Relaxed structures: Im-3m Li(111) on I4/mcm CuAl2(110)

1 cell of Li(111) on 1 of CuAl2(110), with [1-10] along [001]; the film is strained by −0.4% and −2.5% in the plane and +0.9% along its normal. The learned potential PET-MAD placed the film on the substrate, for up to three pairs of terminations. DFT then relaxed up to 6 Å on each side of the interface, with the rest of the substrate held and the rest of the film rigid, and the same atoms of each slab alone.

The interface (Al12Cu6Li12), relaxed in r2SCAN+rVV10:
30
Lattice="4.7912 0 0 2.3956 4.2355 0 0 0 38.4" pbc="T T F"
Al 4.783 0.748 7.554
Al 4.786 3.497 7.552
Al 2.391 2.121 8.803
Cu 1.195 0.005 9.689
Cu 3.589 0.005 9.691
Al 4.786 2.123 10.392
Al 2.392 0.781 11.787
Al 2.393 3.469 11.785
Al 4.791 2.118 13.112
Cu 3.593 0 13.874
Cu 3.595 4.235 13.864
Al 2.397 2.118 14.643
Al 4.791 0.763 15.962
Al 4.796 3.474 15.975
Al 2.401 2.143 17.337
Cu 1.2 0.024 18.036
Cu 3.602 0.021 18.049
Al 4.797 2.161 18.797
Li 2.403 1.032 20.034
Li 2.411 3.79 20.348
Li 4.814 2.416 21.71
Li 2.427 1.04 22.917
Li 2.418 3.811 23.593
Li 4.82 2.393 24.811
Li 2.419 0.94 25.86
Li 2.425 3.753 26.746
Li 4.822 2.334 27.878
Li 2.424 0.912 28.898
Li 2.426 3.723 29.575
Li 4.823 2.292 30.946

The strained slab of Im-3m Li(111) alone (Li12), relaxed in r2SCAN+rVV10:
12
Lattice="4.7912 0 0 2.3956 4.2355 0 0 0 25.6" pbc="T T F"
Li 2.432 1.071 7.068
Li 2.43 3.874 8.342
Li 4.829 2.45 9.055
Li 2.44 1.028 10.172
Li 2.441 3.83 11.266
Li 4.841 2.4 12.193
Li 2.45 0.975 13.317
Li 2.455 3.788 14.202
Li 4.852 2.369 15.334
Li 2.454 0.947 16.354
Li 2.457 3.758 17.032
Li 4.853 2.327 18.402

The interface (Al12Cu6Li12), relaxed in r2SCAN+rVV10:
30
Lattice="4.7912 0 0 2.3956 4.2355 0 0 0 38.4" pbc="T T F"
Al 4.788 2.121 7.572
Cu 1.197 0.002 8.01
Cu 3.594 0 8.007
Al 2.395 2.119 8.72
Al 4.79 0.754 10.113
Al 4.79 3.489 10.111
Al 2.396 2.118 11.446
Cu 1.198 0 12.198
Cu 3.593 0 12.198
Al 4.791 2.118 12.968
Al 2.405 0.736 14.335
Al 2.398 3.504 14.325
Al 4.798 2.122 15.494
Cu 3.606 4.231 16.605
Cu 5.999 4.231 16.616
Al 2.407 2.13 16.78
Al 4.807 2.003 18.137
Al 2.436 0.592 19.005
Li 2.423 3.403 19.372
Li 4.836 1.998 20.76
Li 2.447 0.555 21.753
Li 2.446 3.376 22.768
Li 4.838 1.953 23.793
Li 2.45 0.533 24.818
Li 2.447 3.345 25.933
Li 4.848 1.923 26.819
Li 2.454 0.504 27.951
Li 2.451 3.317 28.971
Li 4.85 1.893 29.648
Li 2.455 0.462 31.018
